Relaxed surfaces of Ba4CuZn3Si19 (R3c)

Miller indices refer to the conventional cell with roughly a = 14.7 Å, c = 18.0 Å. A slab's termination, or an adsorbate's site, needn't be the most stable one. Unless it was free, the lattice is the bulk crystal's, which may come from another functional.

A (01-12) slab (16 Ba, 4 Cu, 76 Si and 12 Zn atoms), relaxed in r2SCAN with the first 44 atoms held:
108
Lattice="10.3948 0 0 0 14.7037 0 0 0 30.4827" pbc="T T F"
Cu 8.5 0 12.419
Cu 3.302 7.352 12.419
Si 7.116 7.358 12.47
Si 1.918 14.698 12.47
Si 5.152 8.704 12.866
Si 10.349 13.351 12.866
Si 2.599 3.672 13.405
Si 7.797 3.68 13.405
Ba 2.591 11.005 13.392
Ba 7.788 11.051 13.392
Si 0.044 8.756 13.953
Si 5.241 13.3 13.953
Si 7.189 0 14.274
Si 1.991 7.352 14.274
Zn 8.489 7.354 14.389
Zn 3.291 14.701 14.389
Si 6.423 2.24 14.788
Si 3.984 2.297 14.844
Si 1.226 5.112 14.788
Si 9.182 5.055 14.844
Ba 0.001 1.81 15.234
Ba 5.198 5.542 15.234
Si 5.208 9.188 15.249
Si 0.01 12.868 15.249
Si 10.36 10.482 15.676
Si 5.162 11.574 15.676
Si 3.212 8.188 16.192
Si 8.409 13.868 16.192
Si 7.19 8.228 16.263
Si 1.993 13.828 16.263
Ba 5.208 0 17.077
Si 3.264 2.72 17.094
Zn 7.107 2.7 17.085
Si 8.462 4.632 17.094
Zn 1.91 4.652 17.085
Ba 0.01 7.352 17.077
Zn 1.914 10.049 17.088
Si 8.47 10.078 17.1
Si 3.272 11.978 17.1
Zn 7.111 12.006 17.088
Si 8.412 0.833 17.972
Si 2.033 0.855 18.007
Si 3.214 6.519 17.972
Si 7.231 6.497 18.007
Si 5.186 1.644 8.244
Si 10.384 5.708 8.244
Si 10.23 3.48 8.716
Si 5.033 3.872 8.716
Si 7.166 0.735 8.989
Si 1.969 6.616 8.989
Si 3.266 0.882 9.155
Si 8.463 6.47 9.155
Ba 5.183 7.394 9.404
Ba 10.38 14.661 9.404
Zn 1.829 2.694 9.708
Zn 7.026 4.658 9.708
Si 3.313 10.027 9.664
Si 8.51 12.028 9.664
Si 8.31 2.647 9.769
Si 3.112 4.704 9.769
Zn 7.22 10.16 10.06
Zn 2.023 11.895 10.06
Si 8.451 8.175 10.697
Si 2.084 8.285 10.691
Si 7.282 13.77 10.691
Si 3.253 13.88 10.697
Si 5.082 10.447 11.157
Si 10.28 11.608 11.157
Si 0.028 9.239 11.568
Si 5.226 12.817 11.568
Ba 5.36 1.773 11.687
Ba 0.162 5.579 11.687
Si 1.196 2.228 12.018
Si 9.132 2.195 11.992
Si 6.394 5.124 12.018
Si 3.935 5.157 11.992
Si 5.185 3.095 18.467
Si 10.382 4.257 18.467
Ba 5.063 9.358 18.779
Ba 10.261 12.698 18.779
Si 10.392 1.839 18.925
Si 5.194 5.513 18.925
Si 9.123 9.507 19.343
Si 3.926 12.548 19.343
Si 1.227 9.578 19.418
Si 6.425 12.477 19.418
Cu 3.351 0.079 19.808
Cu 8.548 7.273 19.808
Si 7.145 0.031 19.88
Si 1.948 7.321 19.88
Si 5.223 1.43 20.236
Si 0.026 5.922 20.236
Ba 2.628 3.559 20.598
Ba 7.825 3.793 20.598
Si 7.79 10.995 20.777
Si 2.592 11.06 20.777
Si 6.72 7.419 21.139
Si 1.522 14.636 21.139
Si 10.327 1.597 21.335
Si 5.13 5.755 21.335
Zn 3.685 7.652 21.617
Zn 8.882 14.403 21.617
Si 6.247 9.535 21.909
Si 1.05 12.52 21.909
Ba 10.071 8.852 22.315
Ba 4.874 13.203 22.315
Si 3.947 9.889 22.438
Si 9.144 12.167 22.438

A (01-12) slab (16 Ba, 4 Cu, 76 Si and 12 Zn atoms), relaxed in r2SCAN with the first 40 atoms held:
108
Lattice="10.3948 0 0 0 14.7037 0 0 0 29.9714" pbc="T T F"
Si 8.412 0.833 12.481
Si 2.033 0.855 12.516
Si 3.214 6.519 12.481
Si 7.231 6.497 12.516
Si 5.165 3.119 13.013
Si 10.363 4.233 13.013
Si 0.007 1.844 13.427
Si 5.204 5.508 13.427
Ba 5.233 9.195 13.44
Ba 0.035 12.86 13.44
Si 1.207 9.594 13.888
Si 9.144 9.56 13.868
Si 3.946 12.496 13.868
Si 6.404 12.461 13.888
Cu 3.307 0 14.276
Si 7.12 0.006 14.327
Si 1.923 7.346 14.327
Cu 8.504 7.352 14.276
Si 5.156 1.353 14.723
Si 10.354 5.999 14.723
Ba 2.595 3.653 15.249
Ba 7.793 3.699 15.249
Si 2.604 11.024 15.262
Si 7.801 11.032 15.262
Si 0.048 1.404 15.81
Si 5.245 5.948 15.81
Si 1.996 0 16.131
Si 7.193 7.352 16.131
Zn 8.493 0.003 16.246
Zn 3.296 7.349 16.246
Si 6.428 9.592 16.645
Si 1.231 12.464 16.645
Si 3.989 9.649 16.701
Si 9.186 12.406 16.701
Si 5.212 1.836 17.106
Si 0.015 5.516 17.106
Ba 0.005 9.162 17.091
Ba 5.203 12.894 17.091
Si 10.364 3.13 17.533
Si 5.167 4.222 17.533
Si 8.089 3.189 7.997
Si 2.891 4.163 7.997
Ba 2.673 10.925 8.336
Ba 7.871 11.131 8.336
Si 0.03 8.898 8.396
Si 5.228 13.157 8.396
Zn 3.462 0.005 8.943
Zn 8.66 7.347 8.943
Si 1.794 7.384 8.906
Si 6.992 14.671 8.906
Si 6.329 2.185 9.221
Si 1.132 5.167 9.221
Si 3.882 2.391 9.288
Si 9.079 4.961 9.288
Ba 0.347 1.949 9.607
Ba 5.544 5.403 9.607
Si 5.228 9.21 9.842
Si 0.031 12.846 9.842
Si 0.04 10.441 10.288
Si 5.237 11.615 10.288
Si 3.252 8.136 10.664
Si 8.449 13.919 10.664
Si 7.182 8.228 10.762
Si 1.984 13.827 10.762
Zn 7.118 2.689 11.53
Zn 1.921 4.662 11.53
Si 3.259 2.7 11.596
Si 8.457 4.652 11.596
Zn 2.001 10.025 11.646
Si 8.508 10.053 11.621
Si 3.31 12.002 11.621
Zn 7.199 12.03 11.646
Ba 5.204 0.019 11.651
Ba 0.006 7.332 11.651
Si 3.21 0.881 18.076
Si 7.196 0.903 18.096
Si 1.999 6.448 18.096
Si 8.408 6.471 18.076
Ba 5.21 7.384 18.814
Ba 0.012 14.672 18.814
Zn 1.912 2.714 19.039
Si 8.496 2.68 19.006
Zn 7.11 4.637 19.039
Si 3.298 4.671 19.006
Zn 7.177 10.035 18.967
Si 3.342 10.092 18.979
Zn 1.98 12.02 18.967
Si 8.54 11.963 18.979
Si 1.942 8.262 19.728
Si 7.139 13.793 19.728
Si 8.416 8.082 19.899
Si 3.219 13.973 19.899
Si 5.242 10.479 20.39
Si 0.044 11.576 20.39
Si 10.377 9.195 20.52
Si 5.18 12.86 20.52
Ba 5.375 2.014 20.783
Ba 0.178 5.338 20.783
Si 9.025 1.937 21.216
Si 0.978 2.134 21.244
Si 6.176 5.217 21.244
Si 3.828 5.415 21.216
Si 6.864 7.392 21.61
Cu 3.113 7.558 21.598
Cu 8.31 14.498 21.598
Si 1.667 14.663 21.61
Si 5.039 8.762 21.982
Si 10.236 13.293 21.982

A (11-20) slab (16 Ba, 4 Cu, 76 Si and 12 Zn atoms), relaxed in r2SCAN with the first 44 atoms held:
108
Lattice="10.3948 0 0 -0.0091 14.6973 0 0 0 30.1398" pbc="T T F"
Si 7.18 8.236 12.211
Si 3.164 8.271 12.189
Si 1.981 13.804 12.208
Si 8.397 13.875 12.168
Si 3.279 2.734 13.05
Cu 7.093 2.682 13.044
Si 8.404 4.537 13.044
Zn 1.906 4.652 13.047
Ba 10.385 7.341 13.044
Cu 1.891 10.031 13.044
Si 8.472 10.082 13.038
Si 3.202 11.886 13.044
Zn 7.099 12.001 13.041
Ba 5.183 14.689 13.044
Si 1.987 0.887 13.877
Si 8.366 0.922 13.899
Si 3.205 6.526 13.92
Si 7.183 6.455 13.88
Si 5.243 3.129 14.397
Si 10.351 4.216 14.448
Si -0.002 1.834 14.888
Si 5.187 5.512 14.88
Ba 5.162 9.195 14.887
Ba -0.005 12.846 14.854
Si 1.251 9.623 15.252
Si 9.188 9.644 15.287
Si 3.967 12.4 15.284
Si 6.406 12.456 15.341
Zn 3.292 0 15.744
Zn 8.481 7.351 15.742
Si 7.135 0.009 15.764
Si 1.925 7.363 15.77
Si 5.234 1.419 16.163
Si 0.035 5.94 16.174
Ba 2.607 3.655 16.743
Ba 7.804 3.655 16.697
Si 2.594 11.018 16.724
Si 7.791 11.018 16.716
Si 0.037 1.419 17.277
Si 5.232 5.94 17.266
Si 1.938 0.009 17.676
Zn 8.489 0 17.696
Zn 3.284 7.351 17.698
Si 7.122 7.363 17.67
Si 9.125 2.289 8.068
Si 3.928 5.07 8.068
Si 0.999 2.24 8.178
Si 6.201 5.109 8.16
Zn 8.801 0.024 8.62
Zn 3.611 7.334 8.628
Si 1.366 0.058 8.839
Si 6.559 7.287 8.827
Si 5.17 9.107 8.757
Si 10.351 12.946 8.759
Si 2.565 3.624 9.357
Si 7.757 3.73 9.352
Ba 7.831 10.951 9.492
Ba 2.605 11.068 9.504
Si -0.001 8.831 9.945
Si 5.205 13.215 9.919
Si 1.878 7.403 10.305
Zn 8.461 7.381 10.271
Zn 3.27 14.664 10.267
Si 7.061 14.67 10.306
Si 1.199 5.125 10.689
Si 3.982 2.239 10.757
Si 6.439 2.263 10.783
Si 9.157 5.114 10.762
Si 5.191 9.199 11.201
Si 10.379 12.858 11.204
Ba 10.307 2.045 11.447
Ba 5.142 5.322 11.446
Si 0.036 10.441 11.738
Si 5.155 11.602 11.695
Si 1.199 12.47 18.129
Si 3.965 9.639 18.208
Si 6.444 9.598 18.208
Si 9.136 12.402 18.218
Si 5.274 1.879 18.502
Si 0.049 5.471 18.511
Ba 0.157 9.152 18.475
Ba 5.344 12.92 18.495
Si 5.108 4.237 19.017
Si 10.316 3.105 19.074
Si 3.236 0.91 19.427
Si 8.451 6.508 19.414
Si 2.09 6.377 19.533
Si 7.285 0.971 19.555
Cu 1.997 2.754 20.053
Zn 7.272 4.519 20.076
Cu 7.049 10.005 20.409
Zn 1.865 12 20.447
Si 3.278 4.567 20.548
Si 3.172 10.024 20.451
Si 8.273 11.944 20.462
Si 8.538 2.647 20.693
Ba 5.201 7.315 20.655
Ba 10.383 14.682 20.675
Si 8.406 8.249 20.978
Si 3.235 13.906 21.015
Si 2.043 8.06 21.284
Si 7.216 13.969 21.286
Si 5.208 10.787 21.426
Si 10.268 11.277 21.54
Ba 5.197 2.002 21.823
Ba 0.096 5.263 21.79
Si 10.385 9.01 21.794
Si 5.167 13.049 21.843

A (10-10) slab (24 Ba, 6 Cu, 114 Si and 18 Zn atoms), relaxed in r2SCAN with the first 54 atoms held:
162
Lattice="14.7037 0 0 0 17.9965 0 0 0 28.0319" pbc="T T F"
Si 9.56 5.581 12.145
Si 5.144 14.58 12.145
Ba 7.352 2.99 12.432
Cu 7.352 6.284 12.432
Si 11.032 7.495 12.436
Si 7.352 8.555 12.432
Ba 7.352 11.988 12.432
Cu 7.352 15.282 12.432
Si 3.672 16.493 12.436
Si 7.352 17.553 12.432
Ba 3.699 7.489 12.451
Ba 11.005 16.487 12.451
Si 5.112 0.419 12.76
Si 9.592 9.417 12.76
Si 10.482 1.872 13.277
Si 4.222 10.87 13.277
Ba 1.81 1.49 13.503
Si 12.868 1.496 13.487
Si 0.833 4.871 13.543
Si 0.006 7.124 13.532
Si 1.836 10.495 13.487
Ba 12.894 10.488 13.503
Si 13.871 13.869 13.543
Si 14.698 16.123 13.532
Si 4.632 4.125 14.009
Si 10.078 4.125 13.999
Si 4.626 13.123 13.999
Si 10.072 13.123 14.009
Si 8.756 0.419 14.208
Si 5.948 9.417 14.208
Si 12.461 7.179 14.37
Si 2.243 16.177 14.37
Si 6.497 5.581 14.487
Si 8.207 14.58 14.487
Si 13.868 3.418 14.572
Si 0.836 12.416 14.572
Si 5.055 1.872 14.72
Si 9.649 10.87 14.72
Si 1.353 8.581 14.908
Si 13.351 17.579 14.908
Zn 2.7 4.899 15.12
Zn 12.006 4.899 15.116
Zn 2.698 13.897 15.116
Zn 12.004 13.897 15.12
Zn 7.354 1.9 15.548
Si 8.228 4.18 15.527
Zn 7.349 10.898 15.548
Si 6.476 13.178 15.527
Si 5.508 7.495 15.616
Ba 9.195 7.489 15.586
Ba 5.509 16.487 15.586
Si 9.196 16.493 15.616
Si 3.119 7.179 15.887
Si 11.585 16.177 15.887
Si 0.354 5.952 7.817
Si 14.35 14.95 7.817
Ba 14.662 0.23 7.863
Ba 0.042 9.228 7.863
Si 12.578 2.664 7.978
Si 2.126 11.662 7.978
Ba 3.514 4.13 8.446
Ba 11.19 13.128 8.446
Si 11.313 4.536 8.478
Si 3.391 13.534 8.478
Cu 14.344 3.952 8.671
Si 12.868 6.223 8.723
Cu 0.36 12.95 8.671
Si 1.835 15.221 8.723
Si 3.22 7.861 9.233
Si 11.484 16.859 9.233
Si 6.568 1.895 9.317
Si 7.344 4.053 9.341
Si 8.136 10.893 9.317
Si 7.36 13.051 9.341
Si 5.447 7.507 9.483
Ba 9.177 7.68 9.49
Si 9.257 16.506 9.483
Ba 5.527 16.679 9.49
Si 2.586 1.096 9.58
Si 12.117 10.095 9.58
Si 11.974 1.133 9.7
Si 2.73 10.132 9.7
Si 1.416 6.475 9.898
Si 13.288 15.474 9.898
Si 9.619 4.284 10.115
Si 5.085 13.282 10.115
Si 0.778 2.597 10.235
Si 13.925 11.595 10.235
Si 8.225 0.487 10.342
Si 6.478 9.485 10.342
Si 12.513 7.913 10.47
Si 2.191 16.912 10.47
Si 5.975 5.523 10.641
Si 8.729 14.521 10.641
Zn 4.544 1.858 10.798
Zn 10.16 10.856 10.798
Zn 10.079 1.953 10.856
Zn 4.625 10.951 10.856
Si 13.772 1.176 11.258
Si 1.807 4.532 11.348
Zn 0.072 7.935 11.296
Si 0.932 10.174 11.258
Si 12.897 13.531 11.348
Zn 14.632 16.933 11.296
Ba 12.727 4.469 11.649
Ba 1.977 13.468 11.649
Si 4.197 4.135 11.657
Si 10.507 13.133 11.657
Si 12.528 8.556 16.396
Si 2.176 17.555 16.396
Ba 11.183 1.65 16.51
Ba 3.521 10.648 16.51
Si 3.644 1.477 16.641
Si 11.06 10.475 16.641
Cu 14.65 0.301 16.69
Si 14.662 2.592 16.686
Ba 0.018 5.992 16.656
Cu 0.053 9.299 16.69
Si 0.042 11.59 16.686
Ba 14.686 14.99 16.656
Si 2.192 3.431 16.947
Si 12.512 12.429 16.947
Si 11.57 4.913 17.553
Si 3.134 13.912 17.553
Si 9.162 4.537 17.744
Si 5.542 13.535 17.744
Ba 5.472 4.546 17.804
Si 6.669 7.812 17.762
Ba 9.231 13.544 17.804
Si 8.035 16.81 17.762
Si 7.178 1.059 17.856
Si 7.525 10.057 17.856
Si 2.738 6.937 18.302
Si 12.073 7.13 18.302
Si 11.966 15.935 18.302
Si 2.631 16.128 18.302
Si 13.269 3.45 18.488
Si 1.434 12.448 18.488
Si 4.982 1.412 18.644
Si 9.721 10.41 18.644
Si 8.819 2.43 18.826
Si 8.241 6.441 18.846
Si 0.961 8.51 18.751
Si 5.884 11.428 18.826
Si 6.463 15.439 18.846
Si 13.743 17.508 18.751
Si 2.314 4.701 18.991
Zn 9.942 8.088 19.032
Si 12.39 13.7 18.991
Zn 4.762 17.086 19.032
Zn 4.695 8.051 19.115
Zn 10.009 17.049 19.115
Ba 1.694 1.472 19.602
Si 12.649 1.473 19.552
Si 2.055 10.471 19.552
Ba 13.01 10.47 19.602
Zn 0.023 5.001 19.723
Zn 14.681 13.999 19.723
Si 13.894 7.235 19.827
Si 0.81 16.233 19.827
Si 10.401 1.21 19.912
Si 4.303 10.208 19.912

A (12-32) slab (24 Ba, 6 Cu, 114 Si and 18 Zn atoms), relaxed in r2SCAN with the first 54 atoms held:
162
Lattice="14.6973 0 0 -0.0064 18.007 0 0 0 28.0687" pbc="T T F"
Si 11.562 7.833 12.144
Si 3.123 16.93 12.187
Ba 5.494 7.527 12.414
Si 9.179 7.497 12.431
Si 5.506 16.504 12.421
Ba 9.188 16.485 12.407
Si 8.235 1.828 12.509
Zn 7.346 4.105 12.496
Si 6.451 10.835 12.509
Zn 7.346 13.105 12.495
Cu 2.681 1.095 12.916
Zn 12 1.104 12.924
Cu 2.678 10.099 12.916
Zn 11.996 10.103 12.927
Si 13.285 6.47 13.205
Si 1.413 15.482 13.198
Si 5.049 4.123 13.319
Si 9.638 13.142 13.336
Si 6.454 0.466 13.474
Si 13.873 2.568 13.481
Si 8.231 9.471 13.471
Si 0.917 11.532 13.461
Si 2.27 7.926 13.668
Si 12.449 16.833 13.686
Si 8.765 5.569 13.841
Si 5.933 14.582 13.836
Si 4.535 1.852 13.987
Si 10.08 1.898 14.043
Si 4.532 10.856 13.987
Si 10.077 10.893 14.049
Si 0.92 1.131 14.449
Ba 1.843 4.488 14.523
Si 12.858 4.496 14.546
Si 0.01 7.891 14.516
Si 13.87 10.14 14.493
Si 1.827 13.509 14.546
Si 0.001 16.904 14.519
Ba 12.84 13.483 14.568
Si 4.21 13.127 14.767
Si 10.475 4.132 14.869
Si 5.103 5.578 15.278
Si 9.616 14.532 15.363
Ba 7.337 2.997 15.606
Si 7.353 6.34 15.623
Si 3.664 7.5 15.615
Ba 10.999 7.489 15.632
Zn 7.343 8.699 15.614
Ba 7.334 12.001 15.606
Si 7.356 15.344 15.613
Ba 3.647 16.53 15.606
Si 11.01 16.51 15.61
Zn 7.343 17.703 15.609
Si 9.641 0.476 15.925
Si 5.046 9.469 15.905
Si 10.358 4.957 8.208
Si 0.838 7.761 8.195
Si 4.3 13.84 8.154
Si 13.766 16.751 8.193
Zn 14.664 0.964 8.324
Zn 0.005 9.992 8.308
Ba 12.954 13.509 8.381
Ba 1.713 4.506 8.453
Si 12.6 4.544 8.513
Si 2.052 13.54 8.522
Cu 9.962 7.071 8.927
Si 2.264 1.296 9.041
Zn 4.763 6.938 8.979
Si 12.405 10.279 9.04
Cu 9.908 15.856 9.04
Zn 4.696 16.001 8.953
Si 8.801 3.591 9.161
Si 13.699 6.535 9.2
Si 6.491 8.548 9.217
Si 5.906 12.611 9.201
Si 0.938 15.543 9.18
Si 8.377 17.533 9.207
Si 4.978 4.613 9.395
Si 9.771 13.608 9.42
Si 13.231 2.56 9.563
Si 1.454 11.541 9.56
Si 2.643 7.888 9.747
Si 11.888 8.05 9.72
Si 11.91 16.831 9.737
Si 2.705 17.078 9.739
Si 7.182 4.945 10.184
Ba 9.232 10.466 10.212
Si 7.557 13.984 10.173
Ba 5.408 1.458 10.252
Si 9.157 1.51 10.285
Si 8.078 7.181 10.257
Si 5.569 10.487 10.273
Si 6.695 16.235 10.254
Si 11.539 1.087 10.49
Si 3.155 10.091 10.596
Si 2.209 2.51 11.146
Si 12.507 11.553 11.088
Zn 14.632 5.691 11.344
Zn 0.048 14.691 11.345
Si 14.659 3.318 11.361
Si 3.638 4.523 11.398
Ba 14.665 8.988 11.379
Si 0.049 12.318 11.37
Si 11.07 13.497 11.432
Ba -0.006 17.996 11.372
Ba 11.084 4.369 11.561
Ba 3.553 13.346 11.552
Si 2.254 6.49 11.678
Si 12.426 15.476 11.679
Ba 12.789 1.525 16.406
Si 4.201 1.872 16.38
Ba 1.92 10.493 16.373
Si 10.481 10.96 16.419
Si 1.822 1.482 16.664
Si 12.883 10.474 16.672
Si 13.756 4.802 16.799
Zn 14.629 7.06 16.761
Si 0.962 13.815 16.801
Zn 0.11 16.088 16.757
Cu 10.105 4.038 17.154
Zn 4.561 4.138 17.25
Zn 4.599 13.064 17.192
Cu 10.065 13.119 17.226
Si 5.921 0.523 17.505
Si 8.774 9.517 17.499
Si 12.521 16.127 17.532
Si 2.214 7.064 17.59
Si 0.841 3.436 17.718
Si 8.328 5.468 17.698
Si 13.885 12.43 17.707
Si 6.455 14.537 17.71
Si 9.645 1.838 17.914
Si 5.069 10.733 17.951
Si 12.032 13.855 18.044
Si 13.281 8.552 18.147
Si 1.422 17.583 18.166
Si 11.907 4.782 18.376
Si 2.723 13.813 18.443
Si 2.612 4.896 18.477
Ba 5.505 7.298 18.602
Si 9.271 7.483 18.593
Si 8.179 13.104 18.602
Ba 9.241 16.324 18.576
Si 5.403 16.492 18.571
Si 7.384 1.976 18.715
Si 6.601 4.13 18.714
Si 7.331 10.972 18.729
Si 11.51 7.106 18.803
Si 3.177 16.128 18.81
Si 1.93 8.75 19.29
Si 12.739 17.734 19.314
Si 11.361 1.533 19.504
Si 3.301 10.548 19.51
Ba 3.451 1.875 19.623
Zn 14.271 2.331 19.602
Ba 11.193 10.818 19.582
Zn 0.42 11.328 19.628
Ba 14.601 5.838 20.135
Ba 0.036 14.849 20.059
Si 0.261 0.105 20.183
Si 14.421 9.103 20.174
Si 12.287 3.482 20.352
Si 2.38 12.502 20.404

A (02-21) slab (16 Ba, 4 Cu, 76 Si and 12 Zn atoms), relaxed in r2SCAN with the first 45 atoms held:
108
Lattice="14.6973 0 0 -7.3422 12.7319 0 0 0 28.4468" pbc="T T F"
Zn 7.351 1.129 12.309
Si 9.648 1.951 12.327
Si 4.223 3.501 12.337
Cu 4.671 5.792 12.3
Zn 10.05 5.803 12.305
Si 8.176 7.369 12.342
Si 1.84 3.178 12.7
Ba 12.854 3.155 12.692
Ba 5.509 9.527 12.684
Si 9.192 9.541 12.703
Ba -3.647 12.726 12.73
Si 3.688 12.73 12.71
Si 0.898 5.385 13.036
Si 2.249 10.806 13.033
Si -2.729 6.925 13.095
Si 2.817 6.863 13.058
Si -3.123 9.307 13.129
Si -0.001 11.639 13.104
Si 6.431 6.337 13.733
Si 5.933 2.473 13.773
Si 9.594 3.91 13.783
Zn 7.355 12.729 13.902
Ba 0.014 8.482 14.203
Si 7.344 4.254 14.544
Si 12.405 0.312 14.683
Si 1.412 1.837 14.674
Si 8.25 10.594 14.672
Zn 0.003 5.37 15.306
Si -2.289 6.211 15.343
Si 3.139 7.643 15.329
Cu -2.674 10.035 15.301
Zn 2.704 10.044 15.31
Si -0.914 11.568 15.338
Ba 9.203 1.045 15.731
Si 5.518 1.062 15.701
Si 11.033 4.246 15.704
Ba 3.698 4.264 15.694
Si 5.521 7.421 15.711
Ba 9.206 7.444 15.685
Si 3.136 0.775 16.037
Si 6.469 9.629 16.034
Si 12.427 2.299 16.13
Si -0.01 3.148 16.096
Si -4.529 11.107 16.059
Si 4.623 11.162 16.105
Zn 7.363 4.302 7.961
Ba 14.654 -0.001 8.197
Si 8.923 6.053 8.518
Si 8.139 2.079 8.556
Si 5.058 4.697 8.556
Si 5.015 10.497 9.327
Si -4.247 11.819 9.28
Si -0.909 3.035 9.383
Zn 2.819 1.455 9.58
Cu 11.998 1.596 9.592
Zn 7.213 9.569 9.588
Ba 1.761 11.896 9.806
Si -1.841 5.05 9.908
Ba 2.122 5.355 9.851
Ba -3.758 8.288 9.856
Si 3.908 8.555 9.9
Si -2.028 11.832 9.93
Si 6.422 1.223 10.014
Si 9.969 2.587 9.986
Si 4.662 2.846 10.003
Si 10.453 4.932 9.997
Si 7.501 7.272 9.996
Si 5.22 6.536 10.11
Si 0.809 2.142 10.758
Si -5.901 10.979 10.775
Si 5.093 12.395 10.761
Zn 0.007 8.493 10.96
Ba 7.366 4.236 11.199
Si 0.001 0.015 11.504
Si -0.871 6.314 11.637
Si 2.325 8.802 11.629
Si -1.444 10.334 11.642
Si -2.243 8.227 16.726
Si 1.417 6.749 16.787
Si 0.8 10.583 16.774
Zn 7.382 4.236 16.953
Ba -7.301 12.7 17.106
Si 6.494 2.109 17.661
Si 9.668 4.511 17.683
Si 5.96 6.055 17.661
Si -0.014 8.492 17.674
Si 1.002 3.123 18.272
Si -5.15 10.343 18.276
Si 4.164 12.144 18.284
Cu 12.126 1.685 18.384
Zn 2.734 1.383 18.471
Si -3.753 8.419 18.544
Zn 7.183 9.677 18.459
Si 1.816 11.766 18.545
Ba -1.622 5.33 18.633
Si 1.94 5.292 18.575
Ba -1.964 11.475 18.645
Ba 3.598 8.713 18.657
Si 10.078 2.449 18.762
Si 4.574 2.785 18.783
Si 7.476 7.388 18.804
Si 8.222 1.126 18.932
Si 4.23 5.015 18.875
Si 9.578 6.558 18.86
Si -0.68 2.123 19.607
Si 5.77 11.154 19.736
Si -5.136 12.179 19.794
Si 0.006 0.013 20.313

A (10-11) slab (8 Ba, 2 Cu, 38 Si and 6 Zn atoms), relaxed in r2SCAN with the first 23 atoms held:
54
Lattice="10.3948 0 0 0.0046 10.3948 0 0 0 26.206" pbc="T T F"
Si 10.354 1.251 11.11
Si 7.193 3.203 11.15
Si 10.367 9.188 11.149
Zn 3.296 3.282 11.233
Si 3.269 7.121 11.222
Zn 7.112 7.1 11.229
Si 5.245 1.983 11.915
Si 5.17 8.4 11.937
Si 0.015 2.594 13.137
Si 8.414 3.968 13.097
Ba 5.212 5.185 13.133
Si 0.011 7.791 13.132
Ba 2.6 10.358 13.141
Ba 7.797 10.391 13.109
Si 1.997 3.989 13.176
Si 2.038 6.448 13.186
Si 8.416 6.407 13.177
Si 5.167 1.981 14.355
Si 5.161 8.359 14.395
Zn 7.116 3.284 15.047
Cu 3.311 7.087 15.035
Si 3.277 3.273 15.076
Si 7.125 7.127 15.068
Ba 0.088 0.01 7.819
Si 2.416 5.226 8.13
Si 8.005 5.198 8.115
Si 1.15 7.126 8.107
Si 9.245 7.139 8.067
Si 1.197 3.272 8.167
Si 9.278 3.303 8.233
Ba 5.32 2.535 8.293
Si 3.314 0.056 9.055
Si 7.26 0.06 9.545
Cu 8.523 1.894 9.821
Zn 1.99 8.584 9.84
Si 1.962 1.819 9.888
Si 6.449 5.169 9.916
Si 4 5.267 9.908
Si 8.498 8.48 9.884
Si 5.137 10.368 10.633
Ba 0.023 5.26 10.682
Si 10.309 1.186 15.124
Si 0.128 9.156 15.12
Ba 0.119 5.339 15.683
Si 5.188 0.032 15.79
Si 2.233 8.736 16.027
Si 8.244 1.556 16.095
Si 4.096 5.237 16.072
Zn 8.415 8.794 16.232
Zn 1.984 1.661 16.27
Si 6.429 5.189 16.288
Si 3.267 10.38 17.24
Si 7.093 0.038 17.297
Ba 5.188 7.818 17.845
